Relaxed structures from a DFT study of the (1 1 10)[1-10] symmetric tilt grain boundary in C11b WSi2

They can include metastable forms and reference structures, such as a clean host or a free molecule. Learned potentials proposed many of the starting structures, and made any amorphous part.

One form of the boundary (64 Si and 32 W atoms), relaxed in r2SCAN:
96
Lattice="4.5419 0 0 0 12.0064 0 0 0 24.2093" pbc="T T T"
W 2.653 10.085 0.122
Si 0.359 2.783 0.383
Si 2.644 7.503 0.637
W 0.357 0.222 0.845
Si 2.607 4.951 1.14
Si 0.394 9.646 1.339
W 2.634 2.371 1.625
Si 0.348 7.07 1.888
Si 2.63 11.837 2.105
W 0.314 4.502 2.383
Si 2.699 9.268 2.559
Si 0.371 1.92 2.831
W 2.626 6.664 3.083
Si 0.354 11.366 3.302
Si 2.558 4.126 3.552
W 0.466 8.815 3.755
Si 2.662 1.484 4.162
Si 0.263 6.263 4.45
W 2.58 10.951 4.589
Si 0.185 3.576 4.783
Si 2.874 8.468 4.837
W 0.452 1.05 5.257
Si 0.177 10.563 5.735
Si 2.094 4.56 5.894
W 1.819 7.053 6.372
Si 3.939 2.465 6.792
Si 2.086 9.579 6.846
W 4.232 4.947 7.04
Si 2.008 0.26 7.179
Si 4.15 7.487 7.467
W 1.805 2.812 7.873
Si 4.255 10.13 8.076
Si 1.917 5.363 8.327
W 4.186 0.661 8.546
Si 1.9 7.923 8.798
Si 4.113 3.265 9.069
W 1.957 10.505 9.245
Si 4.183 5.834 9.524
Si 1.923 1.066 9.74
W 4.179 8.374 10.003
Si 1.877 3.643 10.29
Si 4.206 10.954 10.489
W 1.914 6.225 10.783
Si 4.169 1.499 10.992
Si 1.912 8.786 11.245
W 4.16 4.082 11.506
Si 1.918 11.37 11.741
Si 4.189 6.64 11.992
W 1.889 1.921 12.227
Si 4.183 9.224 12.488
Si 1.898 4.504 12.742
W 4.185 11.784 12.95
Si 1.935 7.056 13.245
Si 4.148 2.36 13.443
W 1.908 9.635 13.73
Si 4.194 4.937 13.993
Si 1.912 0.169 14.21
W 4.227 7.505 14.488
Si 1.842 2.738 14.664
Si 4.171 10.087 14.936
W 1.915 5.342 15.187
Si 4.188 0.64 15.406
Si 1.984 7.88 15.657
W 4.076 3.191 15.86
Si 1.879 10.522 16.266
Si 4.279 5.743 16.554
W 1.962 1.056 16.694
Si 1.668 3.538 16.942
Si 4.357 8.431 16.887
W 4.09 10.957 17.361
Si 4.365 1.443 17.839
Si 2.448 7.446 17.999
W 2.722 4.954 18.477
Si 0.603 9.541 18.896
Si 2.456 2.427 18.951
W 0.309 7.059 19.144
Si 2.534 11.746 19.283
Si 0.391 4.519 19.572
W 2.737 9.195 19.978
Si 0.287 1.877 20.181
Si 2.625 6.643 20.432
W 0.356 11.345 20.65
Si 2.642 4.083 20.902
Si 0.428 8.741 21.174
W 2.585 1.502 21.35
Si 0.359 6.173 21.628
Si 2.619 10.94 21.845
W 0.363 3.632 22.108
Si 2.665 8.363 22.394
Si 0.336 1.053 22.593
W 2.628 5.781 22.888
Si 0.373 10.507 23.096
Si 2.63 3.221 23.35
W 0.382 7.925 23.611
Si 2.624 0.637 23.846
Si 0.353 5.367 24.097

One form of the boundary (64 Si and 32 W atoms), relaxed in r2SCAN:
96
Lattice="4.5419 0 0 0 12.0064 0 0 0 24.2957" pbc="T T T"
Si 4.217 0.631 0.106
Si 1.948 5.356 0.355
W 4.18 10.08 0.597
Si 1.947 2.782 0.853
Si 4.194 7.496 1.109
W 1.943 0.214 1.335
Si 4.235 4.95 1.616
Si 1.897 9.642 1.81
W 4.217 2.375 2.1
Si 1.944 7.056 2.365
Si 4.211 11.827 2.566
W 1.986 4.494 2.867
Si 4.13 9.239 3.021
Si 1.945 1.915 3.298
W 4.205 6.663 3.568
Si 1.934 11.355 3.773
Si 4.283 4.125 4.038
W 1.821 8.81 4.23
Si 4.203 1.507 4.577
Si 2.025 6.273 4.957
W 4.255 10.971 5.088
Si 2.114 3.592 5.261
Si 3.96 8.487 5.322
W 1.895 1.028 5.725
Si 2.064 10.509 6.214
Si 0.171 4.579 6.394
W 0.43 7.072 6.881
Si 4.249 0.548 7.139
Si 2.743 2.526 7.336
Si 0.144 9.619 7.385
W 2.556 4.968 7.53
Si 2.636 7.509 7.984
W 0.419 2.822 8.37
Si 2.504 10.208 8.592
Si 0.323 5.366 8.833
W 2.627 0.692 9.091
Si 0.342 7.93 9.311
Si 2.661 3.269 9.608
W 0.29 10.466 9.824
Si 2.6 5.847 10.032
Si 0.324 1.034 10.209
W 2.597 8.378 10.51
Si 0.363 3.642 10.804
Si 2.578 10.963 11.012
W 0.328 6.224 11.298
Si 2.629 1.506 11.516
Si 0.323 8.803 11.752
W 2.624 4.095 12.024
Si 0.325 11.375 12.254
Si 2.594 6.65 12.502
W 0.362 1.927 12.744
Si 2.595 9.224 13.001
Si 0.348 4.51 13.257
W 2.599 11.792 13.483
Si 0.307 7.057 13.764
Si 2.645 2.365 13.957
W 0.324 9.632 14.248
Si 2.598 4.95 14.513
Si 0.331 0.179 14.714
W 2.556 7.513 15.015
Si 0.412 2.767 15.169
Si 2.596 10.091 15.445
W 0.337 5.343 15.715
Si 2.608 0.651 15.921
Si 0.259 7.881 16.186
W 2.721 3.196 16.378
Si 0.338 10.5 16.725
Si 2.516 5.734 17.104
W 0.287 1.036 17.236
Si 2.428 8.415 17.409
Si 0.581 3.52 17.47
W 2.647 10.978 17.872
Si 2.478 1.497 18.361
Si 4.371 7.427 18.542
W 4.112 4.934 19.028
Si 0.293 11.458 19.287
Si 4.398 2.387 19.533
Si 1.799 9.481 19.484
W 1.986 7.038 19.678
Si 1.906 4.498 20.132
W 4.122 9.184 20.518
Si 2.038 1.798 20.74
Si 4.219 6.64 20.981
W 1.914 11.314 21.239
Si 4.2 4.076 21.459
Si 1.88 8.738 21.756
W 4.251 1.541 21.972
Si 1.942 6.159 22.18
Si 4.217 10.973 22.357
W 1.945 3.628 22.658
Si 4.179 8.364 22.952
Si 1.964 1.043 23.16
W 4.214 5.782 23.446
Si 1.912 10.501 23.664
Si 4.219 3.203 23.9
W 1.918 7.911 24.172

One form of the boundary (64 Si and 32 W atoms), relaxed in r2SCAN:
96
Lattice="4.5419 0 0 0 12.0064 0 0 0 24.5718" pbc="T T T"
W 4.178 10.822 0.185
Si 1.887 3.542 0.346
Si 4.161 8.247 0.627
W 1.911 0.961 0.877
Si 4.16 5.682 1.097
Si 1.911 10.392 1.382
W 4.156 3.122 1.586
Si 1.887 7.822 1.874
Si 4.187 0.534 2.11
W 1.884 5.265 2.315
Si 4.192 9.956 2.643
Si 1.87 2.701 2.799
W 4.16 7.404 3.101
Si 1.93 0.104 3.347
Si 4.155 4.874 3.572
W 1.928 9.531 3.905
Si 4.089 2.273 4.031
Si 1.859 6.931 4.323
W 4.244 11.678 4.569
Si 1.91 4.45 4.79
Si 4.263 9.124 5.104
W 1.788 1.895 5.188
Si 4.141 6.599 5.75
Si 2.047 11.372 5.874
W 4.17 4.001 5.981
Si 2.267 8.469 6.251
Si 3.802 1.334 6.363
W 1.807 6.06 6.87
Si 2.071 3.552 7.135
Si 0.296 11.384 7.486
W 0.535 2.001 8.192
Si 2.513 9.415 8.29
Si 0.251 4.58 8.432
Si 0.481 7.244 8.818
W 2.581 11.903 8.754
Si 2.785 2.388 9.272
Si 2.583 5.2 9.549
W 0.315 9.799 9.502
Si 0.339 0.299 10.014
W 2.668 7.635 10.155
Si 0.406 2.918 10.501
Si 2.597 10.222 10.695
W 0.366 5.476 10.9
Si 2.631 0.757 11.225
Si 0.384 8.033 11.371
W 2.666 3.338 11.671
Si 0.353 10.603 11.939
Si 2.642 5.893 12.113
W 0.364 1.184 12.471
Si 2.655 8.465 12.632
Si 0.381 3.759 12.912
W 2.631 11.045 13.163
Si 0.382 6.325 13.383
Si 2.631 1.614 13.667
W 0.386 8.884 13.872
Si 2.655 4.185 14.16
Si 0.355 11.472 14.396
W 2.658 6.741 14.601
Si 0.35 2.05 14.929
Si 2.672 9.306 15.085
W 0.382 4.602 15.387
Si 2.612 11.903 15.633
Si 0.387 7.132 15.858
W 2.614 2.475 16.191
Si 0.453 9.734 16.317
Si 2.683 5.075 16.608
W 0.298 0.328 16.855
Si 2.632 7.557 17.076
Si 0.279 2.882 17.39
W 2.754 10.111 17.474
Si 0.4 5.408 18.036
Si 2.495 0.635 18.16
W 0.372 8.005 18.267
Si 2.275 3.538 18.537
Si 0.74 10.673 18.649
W 2.735 5.946 19.156
Si 2.471 8.455 19.421
Si 4.246 0.623 19.772
W 4.007 10.006 20.478
Si 2.029 2.591 20.576
Si 4.29 7.427 20.718
W 1.961 0.104 21.04
Si 4.06 4.762 21.104
Si 1.757 9.618 21.558
W 4.227 2.208 21.788
Si 1.959 6.807 21.835
Si 4.203 11.707 22.3
W 1.874 4.371 22.441
Si 4.135 9.088 22.787
Si 1.945 1.784 22.981
W 4.176 6.531 23.186
Si 1.911 11.249 23.511
Si 4.158 3.974 23.657
W 1.876 8.669 23.957
Si 4.189 1.404 24.225
Si 1.9 6.113 24.399

One form of the boundary (124 Si and 62 W atoms), relaxed in r2SCAN:
186
Lattice="9.0838 0 0 0 12.0064 0 0 0 23.9264" pbc="T T T"
W 4.16 10.049 0.117
W 8.698 10.035 0.121
Si 1.91 2.743 0.382
Si 6.453 2.728 0.396
Si 4.171 7.468 0.623
Si 8.722 7.461 0.616
W 1.915 0.177 0.842
W 6.446 0.178 0.857
Si 4.19 4.911 1.122
Si 8.749 4.887 1.131
Si 1.873 9.609 1.33
Si 6.428 9.597 1.339
W 4.17 2.334 1.631
W 8.719 2.323 1.628
Si 1.917 7.027 1.867
Si 6.481 7.022 1.881
Si 4.182 11.802 2.111
Si 8.717 11.779 2.109
W 6.489 4.496 2.31
W 1.932 4.457 2.366
Si 4.147 9.223 2.555
Si 8.62 9.177 2.589
Si 1.909 1.892 2.847
Si 6.425 1.98 2.969
W 4.197 6.656 3.043
W 8.779 6.62 3.188
Si 1.92 11.343 3.293
Si 6.444 11.3 3.282
Si 8.683 4.046 3.537
Si 4.264 4.078 3.513
W 1.772 8.793 3.734
W 6.383 8.716 3.761
Si 4.179 1.429 4.212
Si 8.658 1.438 4.188
Si 6.516 6.016 4.419
Si 2.059 6.213 4.416
W 4.191 10.883 4.546
W 8.784 10.859 4.499
Si 1.623 3.542 4.837
Si 3.849 8.433 4.834
W 1.813 0.972 5.243
Si 8.515 8.34 5.155
W 6.401 0.846 5.282
Si 9.039 5.377 5.554
Si 4.757 4.447 5.748
Si 1.98 10.424 5.722
Si 6.678 10.428 5.656
W 4.996 6.987 6.256
Si 7.476 2.564 6.472
Si 2.929 2.543 6.59
Si 4.773 9.542 6.746
W 2.462 5.038 6.826
Si 0.209 0.174 7.04
W 7.097 4.95 6.996
Si 4.767 0.191 7.073
Si 7.33 7.526 7.213
Si 2.616 7.494 7.335
W 0.483 2.802 7.744
W 5.036 2.83 7.714
Si 2.516 10.139 7.975
Si 7.141 10.164 7.955
Si 0.295 5.376 8.108
Si 4.863 5.383 8.19
W 2.652 0.726 8.401
W 7.172 0.705 8.39
Si 4.925 7.931 8.649
Si 0.372 8.052 8.584
Si 2.697 3.279 8.91
Si 7.281 3.256 8.907
W 4.843 10.514 9.113
W 0.334 10.578 9.166
Si 2.602 5.862 9.36
Si 7.169 5.865 9.362
Si 0.353 1.126 9.595
Si 4.906 1.079 9.604
W 7.169 8.422 9.842
W 2.64 8.408 9.868
Si 0.393 3.695 10.118
Si 4.94 3.675 10.143
Si 2.613 10.999 10.363
Si 7.154 10.997 10.352
W 4.889 6.245 10.631
W 0.348 6.28 10.597
Si 2.646 1.533 10.855
Si 7.192 1.53 10.851
Si 0.353 8.824 11.084
Si 4.902 8.817 11.105
W 2.643 4.132 11.348
W 7.198 4.123 11.36
Si 0.36 11.411 11.598
Si 4.892 11.398 11.61
Si 2.622 6.691 11.847
Si 7.159 6.684 11.837
W 0.386 1.971 12.084
W 4.923 1.958 12.081
Si 7.174 9.263 12.345
Si 2.631 9.278 12.36
Si 0.361 4.545 12.579
Si 4.913 4.538 12.586
W 2.638 11.829 12.82
W 7.169 11.829 12.805
Si 0.334 7.119 13.094
Si 4.893 7.096 13.085
Si 2.656 2.409 13.302
Si 7.21 2.397 13.293
W 0.365 9.684 13.591
W 4.914 9.672 13.594
Si 2.603 4.985 13.844
Si 7.166 4.98 13.83
Si 0.367 0.227 14.072
Si 4.901 0.204 14.074
W 2.595 7.511 14.273
W 7.152 7.549 14.33
Si 4.937 2.784 14.519
Si 0.464 2.83 14.552
Si 7.175 10.114 14.81
Si 2.659 10.026 14.932
W 4.887 5.351 15.007
Si 2.64 0.707 15.245
W 0.304 5.387 15.151
Si 7.164 0.664 15.256
Si 4.82 7.928 15.476
Si 0.401 7.961 15.5
W 7.312 3.214 15.697
W 2.701 3.29 15.724
Si 0.426 10.569 16.151
Si 4.905 10.577 16.175
Si 7.025 5.793 16.38
Si 2.568 5.99 16.383
W 0.3 1.147 16.462
W 4.893 1.123 16.509
Si 5.235 3.574 16.797
Si 7.461 8.465 16.8
Si 0.569 3.667 17.118
W 7.27 11.034 17.206
W 2.683 11.161 17.246
Si 0.045 6.629 17.517
Si 2.406 1.579 17.62
Si 7.104 1.582 17.685
Si 4.327 7.559 17.712
W 4.088 5.019 18.219
Si 1.608 9.443 18.435
Si 6.155 9.464 18.553
Si 4.311 2.465 18.71
W 6.622 6.969 18.789
W 1.987 7.057 18.959
Si 4.317 11.815 19.036
Si 8.875 11.832 19.003
Si 1.754 4.48 19.176
Si 6.467 4.513 19.298
W 4.048 9.176 19.677
W 8.601 9.205 19.707
Si 1.942 1.843 19.918
Si 6.567 1.868 19.938
Si 8.789 6.631 20.071
Si 4.221 6.624 20.154
W 1.912 11.302 20.353
W 6.432 11.28 20.365
Si 8.711 3.954 20.547
Si 4.158 4.076 20.612
Si 6.387 8.727 20.874
Si 1.803 8.75 20.87
W 8.75 1.428 21.129
W 4.241 1.493 21.076
Si 1.914 6.142 21.325
Si 6.481 6.144 21.323
Si 4.177 10.928 21.567
Si 8.731 10.881 21.558
W 1.914 3.585 21.805
W 6.444 3.598 21.831
Si 4.143 8.332 22.106
Si 8.691 8.311 22.081
Si 1.93 1.01 22.315
Si 6.471 1.008 22.326
W 8.736 5.727 22.561
W 4.195 5.761 22.595
Si 1.892 10.476 22.814
Si 6.438 10.474 22.818
Si 8.731 3.183 23.047
Si 4.182 3.189 23.069
W 1.886 7.884 23.323
W 6.44 7.875 23.311
Si 4.192 0.609 23.573
Si 8.724 0.595 23.561
Si 1.924 5.323 23.8
Si 6.462 5.315 23.811

The cleaved cell (64 Si and 32 W atoms), relaxed in r2SCAN:
96
Lattice="4.5419 0 0 0 12.0064 0 0 0 37.2093" pbc="T T F"
Si 1.916 4.683 6.597
W 1.909 7.08 7.186
Si 4.189 2.488 7.39
Si 2.093 9.588 7.49
W 4.186 4.989 7.788
Si 1.944 0.021 7.961
Si 4.187 7.57 8.165
W 1.918 2.824 8.52
Si 4.201 10.162 8.672
Si 1.918 5.371 9.019
W 4.198 0.667 9.177
Si 1.912 7.966 9.497
Si 4.187 3.271 9.713
W 1.913 10.49 10.01
Si 4.189 5.828 10.203
Si 1.919 1.061 10.395
W 4.19 8.368 10.72
Si 1.914 3.635 10.944
Si 4.188 10.929 11.166
W 1.922 6.217 11.469
Si 4.183 1.495 11.663
Si 1.916 8.775 11.952
W 4.183 4.077 12.178
Si 1.915 11.369 12.428
Si 4.199 6.642 12.674
W 1.904 1.922 12.896
Si 4.192 9.231 13.183
Si 1.914 4.503 13.411
W 4.188 11.794 13.635
Si 1.941 7.052 13.934
Si 4.159 2.364 14.115
W 1.915 9.632 14.437
Si 4.205 4.937 14.668
Si 1.919 0.17 14.889
W 4.235 7.503 15.19
Si 1.853 2.742 15.339
Si 4.179 10.088 15.624
W 1.922 5.338 15.865
Si 4.196 0.643 16.088
Si 1.991 7.875 16.346
W 4.085 3.195 16.539
Si 1.888 10.532 16.951
Si 4.277 5.744 17.232
W 1.974 1.062 17.375
Si 1.677 3.541 17.617
Si 4.356 8.435 17.579
W 4.1 10.963 18.05
Si 4.377 1.454 18.518
Si 2.438 7.457 18.692
W 2.714 4.96 19.159
Si 2.458 2.432 19.631
Si 0.596 9.544 19.592
W 0.298 7.065 19.834
Si 2.538 11.747 19.977
Si 0.384 4.529 20.258
W 2.729 9.199 20.67
Si 0.282 1.872 20.864
Si 2.619 6.646 21.121
W 0.35 11.341 21.344
Si 2.635 4.085 21.585
Si 0.419 8.745 21.871
W 2.58 1.499 22.019
Si 0.353 6.174 22.32
Si 2.61 10.94 22.542
W 0.357 3.629 22.772
Si 2.655 8.367 23.094
Si 0.331 1.048 23.275
W 2.626 5.791 23.574
Si 0.359 10.506 23.799
Si 2.622 3.228 24.027
W 0.368 7.925 24.313
Si 2.616 0.639 24.536
Si 0.357 5.366 24.781
W 2.631 10.081 25.032
Si 0.356 2.772 25.257
Si 2.631 7.499 25.546
W 0.35 0.214 25.74
Si 2.626 4.925 26.043
Si 0.358 9.638 26.266
W 2.624 2.365 26.489
Si 0.353 7.064 26.815
Si 2.625 11.831 27.006
W 0.359 4.487 27.199
Si 2.628 9.274 27.496
Si 0.361 1.963 27.712
W 2.616 6.67 28.032
Si 0.354 11.375 28.19
Si 2.613 4.159 28.537
W 0.355 8.827 28.689
Si 2.627 1.567 29.044
Si 0.329 6.024 29.248
W 2.629 10.992 29.421
Si 0.18 3.585 29.719
Si 2.625 8.491 29.82
W 0.363 1.077 30.023
Si 0.357 10.687 30.612

The cleaved cell (64 Si and 32 W atoms, net moment 0.9 μB), relaxed in r2SCAN:
96
Lattice="4.5419 0 0 0 12.0064 0 0 0 37.2093" pbc="T T F"
Si 4.176 8.981 6.599
Si 1.906 4.731 6.725
W 1.909 7.172 7.278
Si 4.168 2.411 7.434
Si 1.906 9.731 7.544
W 4.176 4.953 7.91
Si 1.9 0.116 8.055
Si 4.178 7.424 8.412
W 1.899 2.838 8.616
Si 4.175 10.12 8.855
Si 1.904 5.4 9.117
W 4.17 0.654 9.305
Si 1.906 7.978 9.593
Si 4.17 3.256 9.798
W 1.904 10.487 10.103
Si 4.177 5.786 10.348
Si 1.897 1.07 10.505
W 4.177 8.356 10.861
Si 1.899 3.632 11.051
Si 4.174 10.924 11.3
W 1.91 6.217 11.585
Si 4.165 1.492 11.773
Si 1.906 8.773 12.068
W 4.168 4.067 12.296
Si 1.902 11.367 12.543
Si 4.186 6.633 12.8
W 1.888 1.918 13.009
Si 4.178 9.222 13.306
Si 1.9 4.497 13.525
W 4.174 11.788 13.751
Si 1.928 7.046 14.051
Si 4.145 2.356 14.232
W 1.902 9.629 14.554
Si 4.191 4.931 14.787
Si 1.905 0.167 15.006
W 4.223 7.499 15.309
Si 1.839 2.739 15.455
Si 4.164 10.084 15.743
W 1.909 5.332 15.98
Si 4.181 0.64 16.207
Si 1.978 7.87 16.46
W 4.072 3.19 16.655
Si 1.876 10.528 17.071
Si 4.277 5.746 17.365
W 1.961 1.06 17.492
Si 1.664 3.536 17.732
Si 4.341 8.433 17.696
W 4.087 10.961 18.167
Si 4.365 1.451 18.637
Si 2.42 7.455 18.807
W 2.698 4.955 19.276
Si 2.44 2.428 19.749
Si 0.585 9.54 19.707
W 0.28 7.059 19.935
Si 2.526 11.743 20.099
Si 0.369 4.522 20.374
W 2.717 9.195 20.783
Si 0.267 1.866 20.984
Si 2.606 6.639 21.235
W 0.337 11.336 21.461
Si 2.621 4.081 21.702
Si 0.407 8.742 21.983
W 2.563 1.494 22.135
Si 0.341 6.167 22.433
Si 2.598 10.931 22.67
W 0.342 3.621 22.89
Si 2.643 8.355 23.208
Si 0.317 1.043 23.398
W 2.614 5.779 23.679
Si 0.346 10.496 23.92
Si 2.609 3.219 24.148
W 0.358 7.921 24.41
Si 2.6 0.633 24.659
Si 0.345 5.352 24.895
W 2.618 10.072 25.156
Si 0.342 2.774 25.383
Si 2.621 7.506 25.665
W 0.334 0.21 25.857
Si 2.615 4.937 26.168
Si 0.345 9.613 26.393
W 2.608 2.362 26.61
Si 0.344 7.044 26.881
Si 2.61 11.795 27.121
W 0.35 4.481 27.347
Si 2.614 9.199 27.76
Si 0.341 1.953 27.852
W 2.613 6.653 28.058
Si 0.34 11.354 28.286
Si 2.6 4.166 28.642
W 0.343 8.775 28.799
Si 2.602 1.541 29.161
Si 0.326 6.213 29.318
W 2.612 11.036 29.516
Si 0.116 3.572 29.834
W 0.335 1.027 30.154
Si 0.342 10.544 30.61
